Relaxed surfaces of LaSTlSe4SnPb2 (P63mc)

Miller indices refer to the conventional cell with roughly a = 4.3 Å, c = 37.0 Å. A slab's termination, or an adsorbate's site, needn't be the most stable one. Unless it was free, the lattice is the bulk crystal's, which may come from another functional.

A (0001) slab (4 La, 8 Pb, 4 S, 16 Se, 4 Sn and 4 Tl atoms), relaxed in r2SCAN with the first 30 atoms held:
40
Lattice="4.3304 0 0 0 7.5005 0 0 0 52.5903" pbc="T T F"
Se 2.165 1.25 13.298
Se 0 5 13.298
Pb 0 2.5 14.897
Pb 2.165 6.25 14.897
Se 0 0 16.975
Se 2.165 3.75 16.975
Pb 2.165 1.25 18.578
Pb 0 5 18.578
Se 0 2.5 20.708
Se 2.165 6.25 20.708
La 0 0 22.479
La 2.165 3.75 22.479
S 2.165 1.25 23.872
S 0 5 23.872
Tl 0 2.5 26.295
Tl 2.165 6.25 26.295
Se 2.165 1.25 28.327
Se 0 5 28.327
Sn 0 0 29.834
Sn 2.165 3.75 29.834
Se 0 2.5 31.774
Se 2.165 6.25 31.774
Pb 2.165 1.25 33.372
Pb 0 5 33.372
Se 0 0 35.45
Se 2.165 3.75 35.45
Pb 0 2.5 37.053
Pb 2.165 6.25 37.053
Se 2.165 1.25 39.183
Se 0 5 39.183
Tl 2.165 1.235 8.045
Se 0 2.481 9.827
Se 2.165 6.277 9.85
Sn 2.165 3.807 11.305
Sn 0 7.47 11.308
La 2.165 3.732 40.872
La 0 0.028 40.963
S 0 2.562 42.34
S 2.165 6.171 42.42
Tl 0 4.861 44.153

A (21-30) slab (16 La, 32 Pb, 16 S, 64 Se, 16 Sn and 16 Tl atoms), relaxed in r2SCAN with the first 94 atoms held:
160
Lattice="11.4572 0 0 0 36.9503 0 0 0 30.2871" pbc="T T F"
S 1.637 1.405 12.072
Se 1.637 5.861 12.072
Pb 1.637 10.906 12.072
Se 1.637 16.716 12.072
Tl 1.637 22.304 12.072
Se 1.637 27.782 12.072
Pb 1.637 33.062 12.072
Tl 4.092 3.829 12.545
Se 4.092 9.307 12.545
Pb 4.092 14.586 12.545
S 4.092 19.88 12.545
Se 4.092 24.336 12.545
Pb 4.092 29.381 12.545
Se 4.092 35.191 12.545
La 6.547 0.012 13.017
Sn 6.547 7.367 13.017
Se 6.547 12.984 13.017
La 6.547 18.487 13.017
Sn 6.547 25.842 13.017
Se 6.547 31.459 13.017
S 9.002 1.405 13.49
Se 9.002 5.861 13.49
Pb 9.002 10.906 13.49
Se 9.002 16.716 13.49
Tl 9.002 22.304 13.49
Se 9.002 27.782 13.49
Pb 9.002 33.062 13.49
Tl 0 3.829 13.962
Se 0 9.307 13.962
Pb 0 14.586 13.962
S 0 19.88 13.962
Se 0 24.336 13.962
Pb 0 29.381 13.962
Se 0 35.191 13.962
La 2.455 0.012 14.435
Sn 2.455 7.367 14.435
Se 2.455 12.984 14.435
La 2.455 18.487 14.435
Sn 2.455 25.842 14.435
Se 2.455 31.459 14.435
S 4.91 1.405 14.907
Se 4.91 5.861 14.907
Pb 4.91 10.906 14.907
Se 4.91 16.716 14.907
Tl 4.91 22.304 14.907
Se 4.91 27.782 14.907
Pb 4.91 33.062 14.907
Tl 7.365 3.829 15.38
Se 7.365 9.307 15.38
Pb 7.365 14.586 15.38
S 7.365 19.88 15.38
Se 7.365 24.336 15.38
Pb 7.365 29.381 15.38
Se 7.365 35.191 15.38
La 9.82 0.012 15.852
Sn 9.82 7.367 15.852
Se 9.82 12.984 15.852
La 9.82 18.487 15.852
Sn 9.82 25.842 15.852
Se 9.82 31.459 15.852
S 0.818 1.405 16.325
Se 0.818 5.861 16.325
Pb 0.818 10.906 16.325
Se 0.818 16.716 16.325
Tl 0.818 22.304 16.325
Se 0.818 27.782 16.325
Pb 0.818 33.062 16.325
Tl 3.273 3.829 16.797
Se 3.273 9.307 16.797
Pb 3.273 14.586 16.797
S 3.273 19.88 16.797
Se 3.273 24.336 16.797
Pb 3.273 29.381 16.797
Se 3.273 35.191 16.797
La 5.729 0.012 17.27
Sn 5.729 7.367 17.27
Se 5.729 12.984 17.27
La 5.729 18.487 17.27
Sn 5.729 25.842 17.27
Se 5.729 31.459 17.27
S 8.184 1.405 17.742
Se 8.184 5.861 17.742
Pb 8.184 10.906 17.742
Se 8.184 16.716 17.742
Tl 8.184 22.304 17.742
Se 8.184 27.782 17.742
Pb 8.184 33.062 17.742
Tl 10.639 3.829 18.215
Se 10.639 9.307 18.215
Pb 10.639 14.586 18.215
S 10.639 19.88 18.215
Se 10.639 24.336 18.215
Pb 10.639 29.381 18.215
Se 10.639 35.191 18.215
Tl 2.697 22.192 7.898
S 4.976 19.898 8.424
Se 4.925 24.205 8.528
La 7.283 18.513 8.948
Sn 7.113 25.824 9.027
Tl 10.183 22.319 9.127
Se 9.655 16.778 9.293
Se 9.929 27.781 9.371
Se 0.873 24.195 9.701
S 0.924 20.068 9.848
Pb 0.956 14.627 9.996
Pb 0.653 29.464 9.966
La 3.29 18.666 10.197
Sn 3.325 25.651 10.183
Se 3.142 12.974 10.397
Se 3.346 31.489 10.462
Se 5.714 16.788 10.629
Tl 5.797 22.234 10.7
Se 5.813 27.595 10.684
Pb 5.52 33.188 10.946
Pb 5.821 10.955 10.992
Se 8.233 24.318 11.042
S 8.182 19.898 11.119
Pb 8.257 29.225 11.105
Pb 8.34 15.011 11.172
Se 8.296 35.358 11.303
Se 8.024 9.294 11.387
Sn 10.712 25.861 11.376
La 10.697 18.567 11.488
Se 10.656 13.134 11.583
Se 10.728 31.344 11.683
La 10.696 0.064 11.811
Sn 10.819 7.296 11.954
Sn 1.456 25.771 18.333
La 1.579 18.539 18.476
Se 1.548 12.868 18.604
Se 1.62 31.609 18.704
La 1.579 0.092 18.799
Sn 1.563 7.386 18.911
Se 4.251 27.769 18.9
Se 3.979 16.883 18.984
Pb 3.935 33.486 19.116
S 4.094 1.422 19.168
Se 4.043 5.843 19.245
Pb 4.019 10.75 19.183
Pb 6.755 14.713 19.341
Pb 6.455 29.431 19.295
Tl 6.478 3.759 19.587
Se 6.462 9.119 19.603
Se 6.562 35.263 19.658
Se 8.93 13.014 19.825
Se 9.133 31.45 19.89
La 8.986 0.191 20.09
Sn 8.951 7.176 20.104
Pb 0.166 10.988 20.321
Pb 11.32 33.102 20.291
S 11.352 1.593 20.44
Se 11.402 5.72 20.586
Se 2.346 9.306 20.916
Se 2.621 35.253 20.994
Tl 2.093 3.844 21.16
La 4.993 0.038 21.34
Sn 5.162 7.349 21.26
Se 7.35 5.73 21.759
S 7.3 1.422 21.863
Tl 9.578 3.717 22.389

A (0001) slab (2 La, 4 Pb, 2 S, 8 Se, 2 Sn and 2 Tl atoms), relaxed in r2SCAN with the first 14 atoms held:
20
Lattice="4.3304 0 0 -2.1652 3.7503 0 0 0 50.167" pbc="T T F"
Se 2.165 1.25 13.298
Pb 0 2.5 14.897
Se 0 0 16.975
Pb 2.165 1.25 18.578
Se 0 2.5 20.708
La 0 0 22.479
S 2.165 1.25 23.872
Tl 0 2.5 26.295
Se 2.165 1.25 28.327
Sn 0 0 29.834
Se 0 2.5 31.774
Pb 2.165 1.25 33.372
Se 0 0 35.45
Pb 0 2.5 37.053
Tl 2.165 1.25 8.021
Se 0 2.5 9.841
Sn 0 0 11.452
Se 2.165 1.25 38.931
La 0 0 40.892
S 0 2.5 42.069

A (1 1 -2 20) slab (16 La, 32 Pb, 16 S, 64 Se, 16 Sn and 16 Tl atoms), relaxed in r2SCAN with the first 60 atoms held:
160
Lattice="7.5005 0 0 0 56.9262 0 0 0 26.6942" pbc="T T F"
S 6.25 26.543 11.847
S 1.25 55.006 11.847
Pb 5 12.482 12.047
Pb 2.5 18.166 12.036
Pb 2.5 40.946 12.047
Pb 5 46.629 12.036
Sn 0 6.891 12.166
Se 6.25 9.798 12.236
Se 3.75 15.478 12.222
La 0 23.992 12.193
Sn 0 35.354 12.166
Se 1.25 38.261 12.236
Se 3.75 43.941 12.222
La 0 52.455 12.193
Tl 2.5 1.3 12.285
Se 1.25 21.195 12.251
Tl 5 29.763 12.285
Se 6.25 49.658 12.251
Se 1.25 4.266 12.426
Se 6.25 32.73 12.426
S 2.5 24.896 13.253
S 5 53.359 13.253
Pb 6.25 16.519 13.442
Pb 1.25 44.982 13.442
Pb 1.25 10.835 13.453
Pb 6.25 39.298 13.453
Sn 3.75 5.244 13.571
Se 2.5 8.15 13.642
Se 0 13.831 13.628
La 3.75 22.345 13.598
Sn 3.75 33.707 13.571
Se 5 36.614 13.642
Se 0 42.294 13.628
La 3.75 50.808 13.598
Se 5 19.548 13.656
Tl 1.25 28.116 13.691
Se 2.5 48.011 13.656
Tl 6.25 56.579 13.691
Se 5 2.619 13.831
Se 2.5 31.082 13.831
S 6.25 23.249 14.658
S 1.25 51.712 14.658
Pb 2.5 14.872 14.847
Pb 5 43.335 14.847
Pb 5 9.188 14.858
Pb 2.5 37.651 14.858
Sn 0 3.597 14.977
Se 6.25 6.503 15.047
Se 3.75 12.184 15.033
La 0 20.698 15.004
Sn 0 32.06 14.977
Se 1.25 34.966 15.047
Se 3.75 40.647 15.033
La 0 49.161 15.004
Se 1.25 17.901 15.062
Tl 5 26.469 15.096
Se 6.25 46.364 15.062
Tl 2.5 54.932 15.096
Se 1.25 0.972 15.236
Se 6.25 29.435 15.236
La 3.358 0.506 7.992
Tl 6.354 6.459 7.994
Se 5.11 26.355 8.042
La 4.142 28.969 7.992
Tl 1.147 34.923 7.994
Se 2.39 54.819 8.042
Se 2.484 14.925 8.103
Pb 1.451 17.515 8.052
Se 7.466 20.656 8.141
Se 5.017 43.388 8.103
Pb 6.049 45.979 8.052
Se 0.034 49.119 8.141
Sn 3.995 11.801 8.171
Pb 6.444 23.247 8.196
Sn 3.505 40.264 8.171
Pb 1.056 51.71 8.196
Se 5.036 9.246 8.286
Se 2.464 37.709 8.286
S 1.058 1.387 8.782
S 6.443 29.851 8.782
Se 6.14 13.105 9.342
Se 3.663 18.851 9.346
Se 1.36 41.568 9.342
Se 3.838 47.314 9.346
Se 1.193 24.602 9.392
Se 6.307 53.065 9.392
Pb 4.84 15.71 9.494
Pb 2.321 21.412 9.472
Pb 2.661 44.173 9.494
Pb 5.179 49.875 9.472
Se 1.22 7.54 9.591
Sn 7.348 10.028 9.632
La 7.47 27.395 9.578
Se 6.28 36.003 9.591
Sn 0.152 38.491 9.632
La 0.03 55.858 9.578
Tl 2.453 4.669 9.675
Tl 5.047 33.132 9.675
S 2.623 28.309 10.103
S 4.877 56.773 10.103
Se 2.632 11.551 10.516
Se 0.097 17.241 10.511
Se 4.869 40.014 10.516
Se 7.403 45.704 10.511
Se 5.083 5.982 10.643
Pb 1.283 14.12 10.614
Se 2.418 34.445 10.643
Pb 6.218 42.583 10.614
Sn 3.768 8.471 10.737
Pb 6.211 19.779 10.693
Se 5.044 22.974 10.692
Sn 3.733 36.934 10.737
Pb 1.289 48.243 10.693
Se 2.457 51.438 10.692
La 3.729 25.731 10.819
La 3.772 54.195 10.819
Tl 6.268 3.109 11.076
Tl 1.233 31.572 11.076
S 2.557 21.611 15.927
S 4.943 50.074 15.927
Se 2.663 4.929 16.12
Se 0.123 10.563 16.083
Se 5.131 16.258 16.063
Se 4.838 33.392 16.12
Se 7.377 39.026 16.083
Se 2.369 44.721 16.063
Pb 1.495 7.646 16.315
Pb 6.476 13.387 16.304
Pb 6.006 36.109 16.315
Pb 1.024 41.85 16.304
Se 2.323 27.958 16.449
Se 5.178 56.421 16.449
Sn 4.113 2.092 16.52
La 3.746 18.977 16.545
Sn 3.387 30.555 16.52
La 3.754 47.44 16.545
Tl 1.799 24.996 16.978
Tl 5.702 53.459 16.978
Pb 2.48 11.426 17.442
S 6.283 19.969 17.367
Pb 5.02 39.889 17.442
S 1.218 48.433 17.367
Se 6.342 3.261 17.531
Pb 5.011 5.806 17.487
Se 3.799 8.888 17.495
Se 1.249 14.591 17.491
Se 6.625 25.887 17.504
Se 1.159 31.724 17.531
Pb 2.49 34.269 17.487
Se 3.702 37.351 17.495
Se 6.251 43.054 17.491
Se 0.876 54.35 17.504
Sn 0.103 0.052 17.591
Tl 5.15 23.035 17.611
Sn 7.397 28.515 17.591
Tl 2.351 51.498 17.611
La 0.135 17.359 17.728
La 7.366 45.822 17.728
S 2.353 18.371 18.729
S 5.148 46.834 18.729

A (1 1 -2 10) slab (12 La, 24 Pb, 12 S, 48 Se, 12 Sn and 12 Tl atoms), relaxed in r2SCAN with the first 50 atoms held:
120
Lattice="7.5005 0 0 0 42.8269 0 0 0 26.5993" pbc="T T F"
S 5 17.152 11.307
S 6.25 38.566 11.307
Se 1.25 4.746 11.566
Se 0 9.013 11.556
Se 6.25 13.328 11.575
Se 2.5 26.159 11.566
Se 3.75 30.426 11.556
Se 5 34.741 11.575
Se 2.5 0.678 11.691
Se 1.25 22.091 11.691
Pb 6.25 6.125 12.374
Pb 5 10.396 12.367
Pb 5 27.539 12.374
Pb 6.25 31.809 12.367
Sn 0 1.977 12.453
La 3.75 14.856 12.471
Tl 2.5 19.243 12.532
Sn 3.75 23.391 12.453
La 0 36.269 12.471
Tl 1.25 40.657 12.532
S 1.25 16.058 13.175
S 2.5 37.471 13.175
Se 5 3.651 13.434
Se 3.75 7.918 13.424
Se 2.5 12.233 13.443
Se 6.25 25.065 13.434
Se 0 29.331 13.424
Se 1.25 33.647 13.443
Se 5 20.996 13.559
Se 6.25 42.41 13.559
Pb 2.5 5.031 14.242
Pb 1.25 9.301 14.235
Pb 1.25 26.444 14.242
Pb 2.5 30.714 14.235
Sn 3.75 0.883 14.321
La 0 13.761 14.339
Sn 0 22.296 14.321
La 3.75 35.175 14.339
Tl 6.25 18.149 14.4
Tl 5 39.562 14.4
S 5 14.963 15.043
S 6.25 36.377 15.043
Se 1.25 2.556 15.302
Se 0 6.823 15.292
Se 6.25 11.138 15.311
Se 2.5 23.97 15.302
Se 3.75 28.237 15.292
Se 5 32.552 15.311
Se 1.25 19.902 15.427
Se 2.5 41.315 15.427
Se 1.445 6.979 7.937
Se 0.094 11.166 7.896
Se 6.122 15.486 7.931
Se 2.306 28.393 7.937
Se 3.656 32.579 7.896
Se 5.128 36.9 7.931
Se 2.756 3.053 8.072
Se 0.994 24.466 8.072
Tl 1.369 0.476 8.717
Sn 0.557 4.494 8.734
Pb 6.655 8.534 8.68
Pb 5.378 12.74 8.716
Tl 2.382 21.889 8.717
Sn 3.193 25.907 8.734
Pb 4.596 29.948 8.68
Pb 5.873 34.153 8.716
La 3.743 16.9 8.878
La 0.008 38.313 8.878
Se 5.119 5.854 9.823
Se 3.866 10.076 9.802
Se 2.545 14.447 9.767
S 1.518 18.267 9.754
Se 6.132 27.267 9.823
Se 7.384 31.49 9.802
Se 1.206 35.86 9.767
S 2.232 39.681 9.754
Se 6.331 1.694 10.019
Se 4.919 23.108 10.019
Pb 1.402 11.494 10.331
Pb 2.348 32.908 10.331
Sn 4.002 3.288 10.41
Pb 2.713 7.352 10.381
La 0.026 16.027 10.433
Sn 7.248 24.701 10.41
Pb 1.038 28.765 10.381
La 3.724 37.441 10.433
Tl 6.444 20.473 10.521
Tl 4.806 41.886 10.521
Tl 2.49 16.993 15.874
Tl 1.261 38.406 15.874
Pb 6.218 3.894 15.956
Pb 4.898 8.12 15.965
Pb 5.033 25.307 15.956
Pb 6.353 29.533 15.965
Sn 3.868 21.134 16.067
Sn 7.383 42.548 16.067
La 3.737 12.592 16.216
La 0.013 34.005 16.216
S 1.211 13.851 16.958
S 2.539 35.264 16.958
Se 5.174 18.978 17.232
Se 6.077 40.391 17.232
Se 4.843 1.529 17.3
Se 3.586 5.705 17.275
Se 2.322 9.889 17.273
Se 6.408 22.942 17.3
Se 0.164 27.119 17.275
Se 1.429 31.303 17.273
Pb 2.498 3.009 17.782
Pb 1.283 7.22 17.776
Tl 6.186 15.596 17.84
Sn 7.395 20.348 17.796
Pb 1.253 24.423 17.782
Pb 2.468 28.633 17.776
Tl 5.065 37.01 17.84
Sn 3.856 41.761 17.796
La 7.441 11.639 17.9
La 3.81 33.052 17.9
S 5.188 12.937 18.584
S 6.063 34.351 18.584

A (0001) slab (6 La, 12 Pb, 6 S, 24 Se, 6 Sn and 6 Tl atoms), relaxed in r2SCAN with the first 45 atoms held:
60
Lattice="7.5005 0 0 3.7503 6.4956 0 0 0 52.5903" pbc="T T F"
Se 5 0 13.298
Se 1.25 2.165 13.298
Se 5 4.33 13.298
Pb 2.5 0 14.897
Pb 6.25 2.165 14.897
Pb 2.5 4.33 14.897
Se 0 0 16.975
Se 3.75 2.165 16.975
Se 7.501 4.33 16.975
Pb 5 0 18.578
Pb 1.25 2.165 18.578
Pb 5 4.33 18.578
Se 2.5 0 20.708
Se 6.25 2.165 20.708
Se 2.5 4.33 20.708
La 0 0 22.479
La 3.75 2.165 22.479
La 7.501 4.33 22.479
S 5 0 23.872
S 1.25 2.165 23.872
S 5 4.33 23.872
Tl 2.5 0 26.295
Tl 6.25 2.165 26.295
Tl 2.5 4.33 26.295
Se 5 0 28.327
Se 1.25 2.165 28.327
Se 5 4.33 28.327
Sn 0 0 29.834
Sn 3.75 2.165 29.834
Sn 7.501 4.33 29.834
Se 2.5 0 31.774
Se 6.25 2.165 31.774
Se 2.5 4.33 31.774
Pb 5 0 33.372
Pb 1.25 2.165 33.372
Pb 5 4.33 33.372
Se 0 0 35.45
Se 3.75 2.165 35.45
Se 7.501 4.33 35.45
Pb 2.5 0 37.053
Pb 6.25 2.165 37.053
Pb 2.5 4.33 37.053
Se 5 0 39.183
Se 1.25 2.165 39.183
Se 5 4.33 39.183
Tl 5 0 8.056
Tl 1.25 2.165 8.056
Se 2.529 0.05 9.854
Se 6.279 2.115 9.854
Se 9.943 4.33 9.854
Sn 7.495 0.009 11.364
Sn 3.745 2.156 11.364
Sn 7.511 4.33 11.364
La 7.487 0.023 40.96
La 3.737 2.143 40.96
La 7.527 4.33 40.96
S 6.208 2.239 42.344
S 2.586 4.33 42.344
S 6.208 6.422 42.344
Tl 5 4.33 44.171
